Relaxed point defects in HfSi5N8 (C2/m)

Each is one defect in a periodic cell, named by the atoms that it adds and removes. Nearby atoms may have rearranged, and its site needn't be the most stable one. Unless it was free, the lattice is the bulk crystal's, which may come from another functional.

N in place of one Si atom (Hf8N65Si39, charge -1), loosely relaxed in r2SCAN:
112
Lattice="0.0837 5.9108 -7.6993 -0.0837 5.9108 7.6993 13.6654 1.4777 0.003" pbc="T T T"
N 1.422 7.376 -5.855
N 5.809 5.909 -5.794
Hf 13.448 7.356 -5.701
Si 7.536 5.943 -5.588
N 8.006 7.416 -4.768
Si 4.794 5.898 -4.387
N 3.86 7.376 -4.362
Si 4.797 8.863 -4.412
Si 2.134 4.418 -4.267
N 3.85 4.428 -4.342
Si 2.138 7.373 -4.27
N 12.253 4.444 -4.008
N 12.276 7.337 -3.913
N 1.568 2.927 -3.588
N 1.506 5.895 -3.591
N 1.576 8.856 -3.578
N 9.878 5.917 -3.362
N 9.902 8.889 -3.407
Si 11.616 8.873 -3.364
Si 8.972 4.439 -3.331
Si 11.57 5.879 -3.274
Si 8.956 7.413 -3.284
N 5.731 8.872 -2.95
N 5.776 2.958 -2.94
N 5.752 5.896 -2.941
Si 6.264 4.434 -2.109
Si 6.191 7.388 -2.131
Si 6.224 10.34 -2.126
Hf 0.347 2.918 -1.903
N 7.999 4.445 -1.895
Hf 0.2 5.868 -1.881
N 7.882 7.403 -1.934
Hf 0.359 8.839 -1.878
N 7.949 10.362 -1.926
N 12.396 2.892 -1.832
N 12.347 8.941 -1.807
N 12.241 5.802 -1.651
N 1.291 1.472 -0.861
N 1.235 7.319 -0.88
N 1.205 4.417 -0.845
N 1.287 10.304 -0.847
N 10.21 7.671 -0.676
N 5.508 1.473 -0.539
N 10.378 1.486 -0.455
N 5.514 4.43 -0.538
N 10.542 4.417 -0.454
N 5.474 7.381 -0.542
N 5.489 10.335 -0.541
Si 11.393 2.888 -0.414
N 11.459 5.544 -0.446
Si 11.227 8.914 -0.449
N 10.345 10.449 -0.434
Si 11.343 11.844 -0.394
Si 8.655 1.516 -0.31
Si 8.75 4.526 -0.303
Si 8.633 7.489 -0.347
Si 8.627 10.383 -0.308
Si 5.049 2.955 0.291
Si 5.032 5.904 0.292
Si 5.031 8.854 0.302
Si 5.05 11.813 0.299
Si 2.37 1.464 0.441
N 3.317 2.951 0.449
Si 2.33 4.418 0.429
N 3.302 5.885 0.443
Si 2.324 7.352 0.423
N 8.257 3.022 0.519
N 8.223 5.97 0.516
N 3.3 8.831 0.457
N 8.075 8.939 0.519
Si 2.364 10.317 0.452
N 3.322 11.803 0.463
N 8.149 11.873 0.518
N 12.215 5.812 0.7
N 12.411 2.879 0.932
N 12.328 8.915 0.866
N 12.411 11.833 0.935
Hf 13.171 7.294 1.682
N 1.285 4.425 1.836
N 1.281 7.338 1.832
N 5.748 2.953 1.886
Hf 13.309 4.39 1.866
N 5.735 5.922 1.887
N 5.7 8.873 1.913
N 1.333 10.318 1.854
Hf 13.312 10.295 1.918
Si 7.483 2.985 2.093
Si 7.468 5.942 2.082
Si 7.422 8.898 2.107
N 7.915 4.467 2.922
N 7.909 7.418 2.93
N 7.902 10.365 2.941
N 3.775 4.426 3.294
Si 4.713 5.907 3.294
N 3.77 7.382 3.328
Si 4.7 8.86 3.323
Si 2.049 4.425 3.405
Si 2.045 7.353 3.4
N 12.157 7.367 3.54
N 12.147 4.425 3.599
N 1.544 5.889 4.164
N 9.836 5.927 4.337
Si 11.563 5.91 4.297
Si 11.57 8.836 4.29
N 9.844 8.873 4.337
Si 8.888 4.454 4.365
Si 8.893 7.401 4.365
N 5.672 5.911 4.75
Si 6.156 7.385 5.576
Hf 0.328 5.877 5.835
N 7.881 7.404 5.782
N 12.287 5.925 5.879

N in place of one Si atom (Hf8N65Si39, charge -3), loosely relaxed in r2SCAN:
112
Lattice="0.0837 5.9108 -7.6993 -0.0837 5.9108 7.6993 13.6654 1.4777 0.003" pbc="T T T"
N 3.395 5.933 -7.201
N 5.802 5.919 -5.784
Hf 13.375 7.422 -5.724
Si 7.536 5.899 -5.573
N 7.985 7.375 -4.736
N 3.84 4.449 -4.366
Si 4.759 5.932 -4.398
N 3.823 7.408 -4.388
Si 4.759 8.884 -4.383
Si 2.119 4.457 -4.287
Si 2.096 7.441 -4.29
N 12.196 4.43 -3.998
N 12.257 7.322 -3.923
N 1.57 2.978 -3.589
N 1.535 5.95 -3.626
N 1.617 8.9 -3.516
N 9.91 8.863 -3.391
Si 11.64 8.877 -3.391
N 9.878 5.894 -3.321
Si 8.966 7.38 -3.269
Si 8.956 4.407 -3.25
Si 11.584 5.862 -3.212
N 5.701 2.957 -2.929
N 5.676 5.93 -2.93
N 5.718 8.878 -2.931
Si 6.159 4.448 -2.123
Si 6.199 7.395 -2.113
Si 6.226 10.35 -2.114
N 7.841 4.436 -1.93
Hf 0.324 5.925 -1.915
N 7.894 7.384 -1.914
N 7.947 10.335 -1.916
Hf 0.371 2.947 -1.831
N 12.359 2.889 -1.816
Hf 0.394 8.864 -1.839
N 12.374 8.948 -1.826
N 12.471 5.901 -1.7
N 1.413 4.489 -0.963
N 1.306 7.374 -0.858
N 1.292 10.369 -0.86
N 1.267 1.444 -0.835
N 10.156 4.144 -0.736
N 10.271 7.58 -0.605
N 5.486 1.486 -0.532
Si 11.219 2.936 -0.467
N 5.457 4.443 -0.526
N 5.476 7.402 -0.526
N 5.487 10.361 -0.531
N 12.439 5.315 -0.415
Si 11.275 8.858 -0.427
N 10.353 10.381 -0.431
Si 11.319 11.807 -0.403
Si 8.628 1.47 -0.306
Si 8.607 4.384 -0.345
Si 8.681 7.399 -0.323
Si 8.64 10.328 -0.294
Si 5.031 2.961 0.316
Si 5.036 5.924 0.317
Si 5.042 8.881 0.314
Si 5.037 11.836 0.314
Si 2.359 4.453 0.423
Si 2.364 7.406 0.448
Si 2.336 1.496 0.467
N 8.068 2.91 0.53
N 3.311 2.958 0.473
N 3.324 5.934 0.506
N 8.163 5.894 0.507
N 3.318 8.892 0.472
N 8.094 8.878 0.528
Si 2.345 10.366 0.454
N 8.133 11.809 0.525
N 12.548 6.224 0.6
N 12.226 2.83 0.932
N 12.379 8.99 0.887
N 12.406 11.857 0.911
Hf 13.167 4.477 1.549
N 1.253 1.553 1.842
N 1.322 4.428 1.824
N 1.331 7.436 1.841
Hf 13.348 7.452 1.831
N 1.314 10.379 1.843
N 5.7 2.958 1.924
N 5.728 5.914 1.91
N 5.708 8.875 1.922
Hf 13.281 10.371 1.956
Si 7.427 2.931 2.122
Si 7.462 5.9 2.081
Si 7.441 8.87 2.117
N 7.892 4.42 2.936
N 7.892 7.374 2.933
N 7.902 10.337 2.962
N 3.76 4.456 3.335
Si 4.703 5.919 3.307
N 3.764 7.393 3.338
Si 4.682 8.876 3.312
Si 2.028 4.447 3.403
Si 2.042 7.411 3.416
N 12.141 4.419 3.477
N 12.138 7.361 3.591
N 1.471 5.933 4.111
N 9.825 5.888 4.327
Si 11.564 5.878 4.264
N 9.807 8.83 4.301
Si 11.534 8.826 4.316
Si 8.884 4.418 4.369
Si 8.881 7.366 4.367
N 5.659 5.917 4.765
Si 6.134 7.398 5.583
Hf 0.233 5.899 5.805
N 7.852 7.381 5.777
N 12.271 5.879 5.863
N 10.252 7.306 7.227

N in place of one Si atom (Hf8N65Si39, charge -5), loosely relaxed in r2SCAN:
112
Lattice="0.0837 5.9108 -7.6993 -0.0837 5.9108 7.6993 13.6654 1.4777 0.003" pbc="T T T"
N 1.424 7.409 -5.93
Hf 13.375 7.486 -5.924
N 5.829 5.917 -5.766
Si 7.582 5.868 -5.51
N 7.998 7.382 -4.708
N 3.827 4.443 -4.363
Si 4.764 5.922 -4.397
N 3.84 7.402 -4.381
Si 4.777 8.874 -4.378
Si 2.085 4.458 -4.348
Si 2.099 7.401 -4.347
N 12.103 7.427 -4.271
N 1.524 5.932 -3.639
N 1.583 8.874 -3.631
Si 11.674 5.924 -3.475
Si 11.629 8.847 -3.428
N 9.895 8.882 -3.364
N 9.946 5.932 -3.297
Si 8.996 7.374 -3.247
N 5.697 2.958 -2.911
Si 9.196 4.394 -2.883
N 5.662 5.932 -2.915
N 5.727 8.878 -2.917
Si 6.158 4.454 -2.118
N 12.622 5.902 -2.094
Si 6.21 7.392 -2.103
Si 6.241 10.35 -2.096
N 12.382 2.961 -1.965
Hf 0.294 8.863 -1.977
Hf 0.35 2.965 -1.91
N 7.812 4.469 -1.86
Hf 0.345 5.895 -1.878
N 7.901 7.382 -1.898
N 12.357 8.831 -1.864
N 7.952 10.347 -1.886
N 10.091 4.157 -1.077
N 1.362 1.422 -0.951
N 1.301 10.337 -0.954
N 1.38 4.422 -0.919
N 1.343 7.453 -0.947
Si 11.267 3.007 -0.629
N 10.254 7.568 -0.575
N 5.542 1.483 -0.506
N 5.484 4.441 -0.508
N 5.512 7.401 -0.507
Si 11.292 8.817 -0.462
N 5.532 10.355 -0.51
N 10.371 10.379 -0.448
Si 11.319 11.829 -0.427
Si 8.666 1.488 -0.283
Si 8.621 4.424 -0.312
Si 8.67 7.421 -0.295
Si 8.663 10.338 -0.265
Si 5.063 2.958 0.325
Si 5.049 5.924 0.322
Si 5.066 8.88 0.334
Si 5.07 11.827 0.331
Si 2.367 1.476 0.384
N 3.355 2.945 0.443
Si 2.395 4.431 0.405
N 3.34 5.93 0.442
Si 2.367 7.416 0.372
N 3.346 8.893 0.432
Si 2.349 10.356 0.366
N 3.35 11.821 0.436
N 8.176 5.906 0.543
N 8.175 2.951 0.581
N 8.098 8.897 0.562
N 8.178 11.833 0.559
N 12.397 3.019 0.658
N 12.455 8.886 0.775
N 12.417 11.846 0.846
N 11.889 6.059 1.315
N 11.085 5.143 1.401
N 1.375 4.425 1.782
Hf 13.355 7.33 1.79
N 1.374 7.418 1.777
Hf 13.33 10.332 1.826
N 1.33 10.383 1.768
N 5.734 2.956 1.932
Hf 13.238 4.495 1.869
N 5.729 5.915 1.923
N 5.722 8.877 1.943
Si 7.464 5.914 2.113
Si 7.462 2.938 2.155
Si 7.47 8.925 2.181
N 7.882 4.435 2.974
N 7.881 7.383 2.962
N 7.932 10.346 3.042
N 3.778 4.446 3.342
Si 4.705 5.921 3.325
N 3.768 7.394 3.348
Si 4.681 8.877 3.319
Si 2.033 4.438 3.365
Si 2.031 7.401 3.355
N 12.003 10.333 3.414
N 12.155 7.365 3.575
N 12.222 4.42 3.725
N 1.433 8.879 4.034
N 1.499 5.922 4.057
Si 11.564 8.852 4.162
Si 11.559 5.918 4.276
N 9.845 8.793 4.271
Si 8.892 4.43 4.4
N 9.815 5.898 4.361
Si 8.897 7.377 4.375
N 5.666 5.921 4.784
Si 6.156 7.405 5.598
Hf 0.26 5.911 5.745
N 7.871 7.413 5.8
N 12.254 5.939 5.871
N 10.285 7.369 7.218

N in place of one Si atom (Hf8N65Si39, charge +2, atomic moments summing to 0.7 μB), loosely relaxed in r2SCAN:
112
Lattice="0.0837 5.9108 -7.6993 -0.0837 5.9108 7.6993 13.6654 1.4777 0.003" pbc="T T T"
N 1.427 7.355 -5.884
N 5.804 5.91 -5.791
Hf 13.433 7.346 -5.711
Si 7.524 5.943 -5.587
N 7.998 7.424 -4.778
Si 4.799 5.895 -4.384
N 3.86 7.377 -4.354
Si 4.801 8.861 -4.41
Si 2.142 4.413 -4.311
N 3.846 4.425 -4.342
Si 2.156 7.357 -4.298
N 12.262 4.456 -3.977
N 12.274 7.328 -3.893
N 1.481 8.846 -3.687
N 1.498 5.888 -3.63
Si 8.955 4.435 -3.322
N 9.858 5.928 -3.347
Si 11.533 5.874 -3.322
Si 8.926 7.413 -3.323
N 9.892 8.873 -3.338
Si 11.598 8.86 -3.349
N 5.736 8.872 -2.95
N 5.778 2.957 -2.938
N 5.763 5.897 -2.94
Si 6.258 4.431 -2.106
Si 6.185 7.389 -2.132
Si 6.216 10.342 -2.12
Hf 0.395 2.89 -1.922
N 8.001 4.456 -1.88
Hf 0.277 5.898 -1.901
N 7.903 7.411 -1.932
Hf 0.325 8.847 -1.916
N 7.943 10.362 -1.907
N 12.391 2.922 -1.811
N 12.312 8.884 -1.774
N 12.159 5.839 -1.612
N 1.327 1.46 -0.928
N 1.198 4.413 -0.895
N 1.243 7.343 -0.923
N 1.29 10.297 -0.909
N 5.516 1.471 -0.533
N 5.523 4.43 -0.532
N 5.507 7.381 -0.529
N 10.231 7.607 -0.502
N 5.5 10.332 -0.531
N 10.381 1.517 -0.424
Si 11.411 2.897 -0.378
N 10.57 4.484 -0.43
N 11.633 5.466 -0.435
Si 11.256 8.973 -0.405
N 10.34 10.447 -0.423
Si 11.324 11.864 -0.388
Si 8.644 1.532 -0.301
Si 8.715 4.536 -0.29
Si 8.532 7.482 -0.328
Si 8.606 10.401 -0.295
Si 5.058 2.952 0.288
Si 5.046 5.9 0.293
Si 5.04 8.856 0.306
Si 5.057 11.812 0.299
Si 2.39 1.452 0.399
N 3.315 2.946 0.42
Si 2.356 4.411 0.371
N 3.3 5.884 0.407
Si 2.346 7.359 0.38
N 3.299 8.83 0.434
Si 2.368 10.316 0.405
N 3.32 11.796 0.439
N 8.265 3.044 0.529
N 8.211 5.981 0.536
N 8.092 8.934 0.539
N 8.155 11.883 0.528
N 12.246 5.782 0.658
N 12.307 8.866 0.928
N 12.4 11.818 0.939
N 12.453 2.93 0.952
N 1.274 4.412 1.765
N 1.272 7.321 1.79
Hf 13.279 7.365 1.774
N 1.323 10.315 1.811
N 5.743 2.96 1.888
N 5.726 5.917 1.898
N 5.696 8.868 1.919
Hf 13.321 10.321 1.936
Hf 13.427 4.368 1.975
Si 7.471 2.999 2.096
Si 7.451 5.944 2.119
Si 7.412 8.899 2.133
N 7.922 4.466 2.938
N 7.907 7.42 2.945
N 7.901 10.37 2.948
N 3.757 4.42 3.298
Si 4.709 5.904 3.305
N 3.758 7.377 3.329
Si 4.701 8.858 3.33
Si 2.047 4.42 3.362
Si 2.049 7.348 3.368
N 12.154 4.412 3.632
N 12.158 7.37 3.557
N 1.446 8.831 4.043
N 1.461 5.878 4.069
Si 11.544 5.909 4.311
Si 11.552 8.84 4.313
Si 8.874 4.457 4.39
N 9.832 5.925 4.353
Si 8.886 7.404 4.379
N 9.841 8.879 4.351
N 5.67 5.909 4.753
Si 6.154 7.384 5.58
Hf 0.303 5.876 5.795
N 7.883 7.409 5.793
N 12.272 5.921 5.891

N in place of one Si atom (Hf8N65Si39, charge -2, atomic moments summing to 0.8 μB), loosely relaxed in r2SCAN:
112
Lattice="0.0837 5.9108 -7.6993 -0.0837 5.9108 7.6993 13.6654 1.4777 0.003" pbc="T T T"
N 3.392 5.929 -7.212
N 1.351 7.448 -5.861
N 5.801 5.917 -5.785
Hf 13.399 7.401 -5.722
Si 7.534 5.907 -5.577
N 7.99 7.381 -4.742
N 3.844 4.441 -4.36
Si 4.77 5.924 -4.392
N 3.829 7.399 -4.38
Si 4.765 8.879 -4.385
Si 2.13 4.445 -4.288
Si 2.108 7.428 -4.29
N 12.222 4.445 -3.986
N 12.263 7.334 -3.932
N 1.567 2.964 -3.591
N 1.534 5.934 -3.625
N 1.599 8.89 -3.534
N 9.912 8.872 -3.392
Si 11.635 8.882 -3.391
Si 8.95 4.419 -3.274
N 9.883 5.899 -3.32
Si 8.963 7.39 -3.272
Si 11.582 5.883 -3.23
N 5.719 2.956 -2.931
N 5.698 5.921 -2.932
N 5.721 8.876 -2.933
Si 6.186 4.443 -2.118
Si 6.202 7.393 -2.114
Si 6.224 10.347 -2.115
Hf 0.351 2.944 -1.882
N 7.88 4.433 -1.92
Hf 0.327 5.935 -1.912
N 7.898 7.389 -1.916
N 7.948 10.34 -1.918
N 12.359 2.898 -1.819
Hf 0.389 8.873 -1.847
N 12.377 8.958 -1.83
N 12.444 5.95 -1.691
N 1.335 4.458 -0.928
N 1.298 7.376 -0.865
N 1.292 10.368 -0.854
N 1.262 1.477 -0.848
N 10.227 4.195 -0.627
N 10.272 7.584 -0.605
N 5.488 1.483 -0.532
Si 11.239 2.919 -0.451
N 5.469 4.44 -0.528
N 5.474 7.397 -0.529
N 5.486 10.356 -0.531
N 12.345 5.35 -0.416
Si 11.269 8.865 -0.435
N 10.355 10.387 -0.431
Si 11.318 11.811 -0.409
Si 8.622 1.47 -0.304
Si 8.634 4.407 -0.325
Si 8.679 7.41 -0.324
Si 8.637 10.334 -0.297
Si 5.037 2.96 0.311
Si 5.036 5.919 0.311
Si 5.042 8.875 0.312
Si 5.04 11.832 0.312
Si 2.353 4.443 0.42
Si 2.36 7.397 0.444
Si 2.342 1.494 0.452
N 8.088 2.922 0.525
N 3.309 2.96 0.463
N 3.313 5.921 0.484
N 8.169 5.906 0.51
N 3.313 8.88 0.472
N 8.097 8.885 0.526
Si 2.355 10.357 0.453
N 8.135 11.814 0.525
N 12.42 6.16 0.634
N 12.274 2.828 0.927
N 12.387 8.959 0.881
N 12.409 11.846 0.906
Hf 13.187 4.442 1.626
N 1.299 4.43 1.816
N 1.314 7.405 1.84
Hf 13.321 7.43 1.836
N 1.318 10.357 1.843
N 5.704 2.956 1.92
N 5.724 5.915 1.906
N 5.707 8.873 1.92
Hf 13.284 10.361 1.939
Si 7.433 2.939 2.117
Si 7.459 5.907 2.082
Si 7.438 8.873 2.113
N 7.896 4.428 2.933
N 7.896 7.383 2.932
N 7.902 10.343 2.956
N 3.753 4.449 3.326
Si 4.703 5.913 3.306
N 3.762 7.389 3.338
Si 4.69 8.87 3.316
Si 2.025 4.44 3.399
Si 2.044 7.394 3.412
N 12.139 4.433 3.482
N 12.127 7.379 3.569
N 1.46 5.921 4.112
N 9.826 5.899 4.328
Si 11.557 5.896 4.265
N 9.809 8.846 4.317
Si 11.53 8.842 4.316
Si 8.881 4.426 4.367
Si 8.878 7.376 4.369
N 5.658 5.913 4.762
Si 6.135 7.393 5.582
Hf 0.249 5.904 5.822
N 7.855 7.381 5.778
N 12.274 5.896 5.856
N 10.254 7.317 7.23

N in place of one Si atom (Hf8N65Si39, charge -4, atomic moments summing to 0.7 μB), loosely relaxed in r2SCAN:
112
Lattice="0.0837 5.9108 -7.6993 -0.0837 5.9108 7.6993 13.6654 1.4777 0.003" pbc="T T T"
N 1.422 7.41 -5.896
Hf 13.399 7.446 -5.854
N 5.816 5.915 -5.79
Si 7.553 5.913 -5.578
N 7.996 7.393 -4.747
N 3.838 4.439 -4.365
Si 4.772 5.918 -4.4
N 3.85 7.398 -4.376
Si 4.782 8.875 -4.392
Si 2.101 4.447 -4.325
Si 2.116 7.403 -4.32
N 12.132 7.424 -4.197
N 1.533 2.964 -3.633
N 1.533 5.927 -3.627
N 1.595 8.878 -3.595
N 9.913 5.92 -3.366
Si 11.655 5.915 -3.423
N 9.903 8.894 -3.385
Si 11.634 8.862 -3.404
Si 9 4.436 -3.263
Si 8.992 7.392 -3.281
N 5.727 2.958 -2.935
N 5.7 5.921 -2.938
N 5.734 8.878 -2.937
Si 6.203 4.446 -2.127
Si 6.214 7.392 -2.124
Si 6.242 10.349 -2.118
N 12.596 5.908 -2.038
N 12.38 2.938 -1.905
Hf 0.314 2.969 -1.906
N 7.887 4.448 -1.938
Hf 0.318 5.892 -1.891
N 7.904 7.389 -1.931
Hf 0.321 8.864 -1.931
N 7.956 10.35 -1.916
N 12.365 8.859 -1.841
N 1.35 1.446 -0.927
N 1.308 4.429 -0.865
N 1.323 7.43 -0.917
N 1.299 10.34 -0.918
N 10.23 4.206 -0.785
N 10.254 7.574 -0.608
N 5.519 1.482 -0.532
Si 11.283 2.982 -0.531
N 5.496 4.44 -0.534
N 5.5 7.398 -0.533
Si 11.283 8.823 -0.452
N 5.517 10.354 -0.534
Si 8.677 4.416 -0.356
N 10.369 10.378 -0.434
Si 11.321 11.822 -0.4
Si 8.659 1.494 -0.304
Si 8.673 7.408 -0.332
Si 8.657 10.336 -0.297
Si 5.056 2.961 0.305
Si 5.047 5.919 0.301
Si 5.055 8.876 0.306
Si 5.055 11.827 0.303
Si 2.36 1.485 0.408
N 3.343 2.957 0.447
Si 2.37 4.432 0.425
N 3.332 5.919 0.447
Si 2.363 7.404 0.395
N 3.338 8.883 0.44
Si 2.355 10.351 0.395
N 3.338 11.824 0.448
N 8.119 2.944 0.525
N 8.159 5.905 0.492
N 8.092 8.892 0.523
N 8.161 11.828 0.523
N 12.456 2.95 0.717
N 12.443 8.882 0.8
N 12.415 11.832 0.88
N 11.925 6.084 1.279
N 11.127 5.16 1.453
N 1.347 4.424 1.815
N 1.367 7.413 1.806
Hf 13.342 7.354 1.834
N 1.335 10.365 1.794
N 5.725 2.96 1.913
Hf 13.218 4.473 1.869
N 5.733 5.919 1.901
N 5.715 8.877 1.92
Hf 13.317 10.325 1.857
Si 7.455 2.952 2.112
Si 7.472 5.91 2.07
Si 7.448 8.884 2.116
N 7.896 4.44 2.938
N 7.897 7.385 2.928
N 7.914 10.351 2.957
N 3.78 4.447 3.331
Si 4.714 5.919 3.305
N 3.774 7.391 3.345
Si 4.688 8.873 3.312
Si 2.046 4.437 3.387
Si 2.042 7.397 3.382
N 12.04 10.327 3.489
N 12.167 7.383 3.612
N 12.243 4.434 3.73
N 1.487 5.917 4.081
Si 11.545 8.864 4.238
N 9.828 5.912 4.349
Si 11.567 5.926 4.312
N 9.815 8.842 4.283
Si 8.894 4.441 4.37
Si 8.893 7.386 4.362
N 5.674 5.918 4.761
Si 6.156 7.399 5.581
Hf 0.273 5.922 5.791
N 7.872 7.397 5.778
N 12.267 5.93 5.898
N 10.283 7.35 7.246

Hf in place of one N atom (Hf9N63Si40, charge +1), loosely relaxed in r2SCAN:
112
Lattice="0.0837 5.9108 -7.6993 -0.0837 5.9108 7.6993 13.6654 1.4777 0.003" pbc="T T T"
N 1.414 7.392 -5.881
N 5.723 5.916 -5.849
Si 7.387 5.911 -5.669
Hf 13.451 7.4 -5.719
Hf 9.966 5.911 -5.138
N 8.101 7.356 -4.886
N 3.87 4.429 -4.391
Si 4.763 5.915 -4.399
N 3.86 7.397 -4.369
Si 4.795 8.867 -4.422
Si 2.161 4.43 -4.29
Si 2.145 7.392 -4.297
N 12.491 7.5 -3.897
N 1.597 2.958 -3.604
N 1.602 5.904 -3.601
N 1.544 8.872 -3.616
Si 11.659 5.912 -3.379
N 9.935 8.942 -3.368
Si 9.064 4.401 -3.312
Si 9.065 7.419 -3.31
Si 11.659 8.903 -3.293
N 5.791 2.962 -2.996
N 5.808 5.911 -3.008
N 5.792 8.861 -2.995
Si 6.248 4.433 -2.161
Si 6.248 7.389 -2.16
Si 6.222 10.344 -2.167
N 7.98 4.43 -1.955
N 7.98 7.39 -1.954
N 7.945 10.347 -1.958
Hf 0.295 2.952 -1.929
Hf 0.302 5.916 -1.925
Hf 0.305 8.859 -1.902
N 12.281 5.911 -1.763
N 12.298 2.93 -1.695
N 12.3 8.889 -1.694
N 12.293 11.822 -1.655
N 1.227 1.477 -0.901
N 1.225 4.432 -0.913
N 1.24 7.392 -0.903
N 1.167 10.341 -0.836
N 5.493 1.474 -0.582
N 5.507 4.432 -0.585
N 5.504 7.389 -0.584
N 5.495 10.347 -0.581
Si 8.578 1.497 -0.354
N 10.334 4.437 -0.386
N 10.334 7.384 -0.384
Si 8.58 10.324 -0.354
N 10.304 1.479 -0.322
Si 11.286 2.959 -0.303
Si 8.611 4.443 -0.332
Si 11.298 5.91 -0.338
Si 8.612 7.377 -0.332
Si 11.287 8.861 -0.302
N 10.305 10.341 -0.322
Si 11.268 11.821 -0.279
Si 5.03 5.909 0.247
Si 4.984 11.822 0.22
Si 5.028 2.957 0.252
Si 5.032 8.866 0.252
Si 2.328 1.488 0.383
N 3.303 2.957 0.396
Si 2.331 4.434 0.373
N 3.304 5.908 0.391
Si 2.343 7.383 0.385
N 3.303 8.869 0.402
Si 2.33 10.338 0.398
N 3.273 11.82 0.381
N 8.111 2.969 0.462
N 8.12 5.91 0.478
N 8.113 8.851 0.462
N 8.13 11.821 0.493
N 12.332 2.94 1.032
N 12.358 5.911 0.988
N 12.335 8.883 1.032
N 12.023 11.821 1.284
N 1.327 4.434 1.807
N 1.335 7.384 1.815
N 1.313 10.344 1.821
N 5.724 2.938 1.867
N 5.711 5.908 1.857
N 5.728 8.882 1.864
Hf 13.332 4.435 1.973
Hf 13.334 7.386 1.97
Hf 13.372 10.331 1.984
Si 7.441 2.964 2.051
Si 7.426 5.91 2.068
Si 7.444 8.855 2.05
N 8.017 10.375 2.812
N 7.916 4.43 2.887
N 7.916 7.389 2.887
N 3.78 4.429 3.313
Si 4.707 5.908 3.269
N 3.787 7.388 3.309
Si 4.716 8.864 3.274
Si 2.061 4.433 3.384
Si 2.072 7.388 3.398
N 12.226 4.47 3.775
N 12.23 7.35 3.775
N 12.404 10.232 3.803
N 1.473 5.909 4.086
Si 8.881 4.456 4.335
N 9.821 5.91 4.339
Si 8.88 7.363 4.335
N 9.85 8.788 4.33
Si 11.537 5.91 4.43
Si 11.575 8.828 4.405
N 5.684 5.91 4.708
Si 6.136 7.388 5.531
N 7.86 7.384 5.741
Hf 0.224 5.915 5.795

Hf in place of one N atom (Hf9N63Si40, charge +3), loosely relaxed in r2SCAN:
112
Lattice="0.0837 5.9108 -7.6993 -0.0837 5.9108 7.6993 13.6654 1.4777 0.003" pbc="T T T"
N 3.531 5.908 -7.066
N 1.389 7.354 -5.86
Hf 13.366 7.387 -5.936
Si 7.642 5.907 -5.668
N 8.005 7.371 -4.801
Hf 4.893 5.91 -4.66
N 3.765 4.265 -4.382
N 3.765 7.554 -4.382
Si 4.785 8.924 -4.366
Si 2.089 4.365 -4.302
Si 2.09 7.454 -4.302
N 12.298 7.383 -4.101
N 1.432 2.917 -3.604
N 1.431 8.902 -3.604
N 1.643 5.909 -3.483
Si 11.595 5.87 -3.511
Si 11.597 8.899 -3.517
N 9.899 5.917 -3.378
N 9.902 8.847 -3.397
Si 8.977 4.427 -3.329
Si 8.963 7.382 -3.329
N 5.767 2.954 -2.939
N 5.875 5.909 -2.912
N 5.769 8.863 -2.94
Si 6.269 10.337 -2.152
Si 6.261 4.426 -2.102
Hf 0.052 5.908 -2.061
Si 6.261 7.392 -2.099
N 12.42 2.966 -1.939
N 7.979 4.411 -1.921
N 12.342 5.844 -1.919
N 7.98 7.407 -1.915
N 12.343 8.925 -1.925
N 7.978 10.336 -1.948
Hf 0.434 2.964 -1.799
Si 2.736 5.908 -1.828
Hf 0.432 8.854 -1.801
N 1.554 4.601 -1.073
N 1.556 7.217 -1.075
N 1.369 1.467 -0.853
N 1.367 10.349 -0.851
N 5.549 1.486 -0.554
N 5.554 10.331 -0.553
Si 11.337 2.958 -0.543
N 5.545 4.425 -0.505
N 10.38 4.426 -0.495
Si 11.317 5.89 -0.479
N 5.544 7.393 -0.504
N 10.399 7.385 -0.475
Si 11.322 8.877 -0.484
N 10.385 10.34 -0.512
Si 11.333 11.819 -0.546
Si 8.67 1.491 -0.363
Si 8.661 10.328 -0.358
Si 8.651 4.428 -0.321
Si 8.658 7.385 -0.316
Si 5.189 11.819 0.233
Si 5.079 2.946 0.3
Si 5.116 5.909 0.323
Si 5.081 8.871 0.301
Si 2.422 7.397 0.45
Si 2.421 1.474 0.486
N 8.197 2.944 0.505
N 3.352 2.951 0.467
Si 2.422 4.421 0.45
N 3.369 5.909 0.517
N 8.198 5.907 0.513
N 3.354 8.867 0.468
N 8.198 8.869 0.507
Si 2.421 10.343 0.486
N 8.236 11.822 0.463
N 12.545 5.898 0.697
N 12.547 8.874 0.693
N 12.436 2.965 0.754
N 12.428 11.81 0.754
N 1.337 4.407 1.781
Hf 13.317 4.42 1.835
N 1.336 7.412 1.78
Hf 13.354 7.385 1.806
N 1.303 10.374 1.839
Hf 13.314 10.354 1.831
N 5.731 2.855 1.921
N 5.75 5.91 1.927
N 5.733 8.963 1.923
Si 7.476 2.948 2.087
Si 7.481 5.91 2.102
Si 7.479 8.867 2.091
N 7.923 4.422 2.909
N 7.927 7.395 2.913
N 7.932 10.354 2.898
N 3.758 4.465 3.35
Si 4.718 5.909 3.326
N 3.757 7.353 3.349
Si 4.701 8.805 3.334
Si 2.037 4.44 3.384
N 12.031 4.438 3.435
Si 2.037 7.379 3.383
N 12.082 7.387 3.445
N 12.03 10.334 3.434
N 1.408 5.91 4.043
Si 11.544 5.915 4.187
Si 11.544 8.859 4.188
Si 8.899 4.434 4.344
N 9.833 5.91 4.332
N 9.832 8.866 4.333
Si 8.902 7.388 4.354
N 5.695 5.908 4.758
Si 6.183 7.391 5.549
Hf 0.305 5.907 5.805
N 12.335 5.898 5.761
N 7.889 7.388 5.755
N 10.313 7.391 7.151
